Relaxed point defects in NiV2O6 (Pbcn)

Each is one defect in a periodic cell, named by the atoms that it adds and removes. Nearby atoms may have rearranged, and its site needn't be the most stable one. Unless it was free, the lattice is the bulk crystal's, which may come from another functional.

One O vacancy (Ni16O95V32, net moment 30 μB), relaxed in r2SCAN+U:
143
Lattice="0 5.5309 -9.5758 0 0 19.1516 13.3807 0 0" pbc="T T T"
O 1.109 4.882 -7.664
O 9.986 4.802 -7.624
O 5.603 4.86 -7.484
V 8.861 4.529 -5.968
Ni 13.36 4.685 -6.006
V 4.501 4.541 -5.843
O 5.61 3.434 -5.234
O 10.094 3.505 -5.229
O 1.251 3.395 -5.111
O 7.993 4.947 -4.497
O 3.356 4.832 -4.324
O 12.263 4.857 -4.317
V 2.124 3.78 -3.678
Ni 6.694 3.668 -3.572
V 11.221 3.774 -3.568
O 5.563 2.08 -2.875
O 1.092 4.833 -2.873
O 10.083 2.025 -2.822
O 1.144 2.167 -2.8
O 9.98 4.787 -2.833
O 5.36 4.933 -2.656
O 12.093 3.355 -2.105
O 3.241 3.462 -1.953
O 7.784 3.442 -1.907
V 2.039 1.853 -1.413
Ni 6.656 1.849 -1.186
V 11.212 1.761 -1.175
V 4.481 4.503 -1.182
V 8.844 4.512 -1.167
Ni 0.004 4.644 -1.2
O 1.132 0.756 -0.502
O 5.532 3.411 -0.461
O 9.991 0.73 -0.434
O 10.083 3.491 -0.441
O 5.301 0.646 -0.286
O 1.387 3.326 -0.304
O 12.095 2.196 0.28
O 7.976 4.918 0.293
O 3.409 4.74 0.449
O 7.802 2.045 0.47
O 12.266 4.839 0.46
Ni 0.053 0.944 1.169
V 8.869 0.992 1.228
Ni 6.683 3.617 1.2
V 11.216 3.765 1.214
V 2.082 3.797 1.273
V 4.774 0.646 1.424
O 5.623 2.03 1.929
O 1.474 2.194 1.909
O 9.977 4.796 1.947
O 1.036 4.901 1.933
O 10.086 2.039 1.951
O 5.415 4.92 2.113
O 7.999 0.583 2.698
O 3.516 0.678 2.743
O 12.09 3.364 2.676
O 12.283 0.737 2.842
O 3.29 3.519 2.82
O 7.8 3.449 2.875
V 2.228 1.814 3.644
V 11.213 1.778 3.615
Ni 6.7 1.868 3.621
V 8.849 4.523 3.626
V 4.553 4.55 3.568
Ni 13.353 4.655 3.602
O 1.098 0.74 4.285
O 5.579 3.465 4.33
O 10.079 3.494 4.343
O 9.997 0.742 4.353
O 1.291 3.376 4.487
O 5.422 0.577 4.561
O 12.087 2.191 5.079
O 7.974 4.943 5.085
O 3.386 4.821 5.232
O 12.244 4.825 5.248
O 3.331 2.048 5.26
O 7.805 2.074 5.285
Ni 0.002 0.914 5.975
V 4.541 1.016 6.028
V 8.856 0.988 6.011
Ni 6.68 3.685 6.006
V 11.209 3.75 6.029
V 2.162 3.79 5.959
O 5.596 2.101 6.74
O 9.976 4.79 6.744
O 1.091 4.854 6.695
O 10.092 2.03 6.752
O 1.292 2.198 6.892
O 5.378 4.995 6.905
O 7.986 0.571 7.475
O 12.096 3.362 7.476
O 3.389 0.755 7.634
O 3.289 3.553 7.625
O 12.275 0.703 7.656
O 7.797 3.453 7.664
V 2.14 1.797 8.371
Ni 6.696 1.848 8.385
V 11.199 1.759 8.399
V 8.855 4.525 8.406
Ni 0.034 4.64 8.395
V 4.523 4.562 8.378
O 1.1 0.697 9.101
O 9.997 0.719 9.136
O 5.583 3.476 9.097
O 10.088 3.5 9.133
O 5.403 0.547 9.28
O 1.336 3.355 9.299
O 12.074 2.204 9.864
O 7.987 4.932 9.87
O 3.319 2.019 10
O 7.818 2.021 10.027
O 3.412 4.858 10.03
O 12.286 4.86 10.051
V 4.519 0.987 10.729
Ni 6.77 3.568 10.745
Ni 13.34 0.932 10.757
V 8.871 0.965 10.817
V 2.201 3.803 10.815
V 11.235 3.782 10.786
O 5.592 2.039 11.487
O 10.074 2.024 11.534
O 1.261 2.187 11.641
O 7.978 0.573 12.267
O 12.086 3.368 12.252
O 3.382 0.717 12.382
O 12.244 0.71 12.439
O 7.834 3.427 12.447
O 3.234 3.456 12.366
V 2.17 1.785 13.076
V 11.187 1.775 13.192
Ni 6.69 1.865 13.176
O 1.096 0.739 13.866
O 9.976 0.735 13.929
O 5.374 0.592 14.064
O 12.067 2.191 14.652
O 3.27 2.073 14.788
O 7.8 2.067 14.852
Ni 13.306 0.855 15.504
V 4.494 1.027 15.53
V 8.851 0.996 15.601
O 7.974 0.579 17.06
O 12.26 0.683 17.229
O 3.339 0.824 17.174
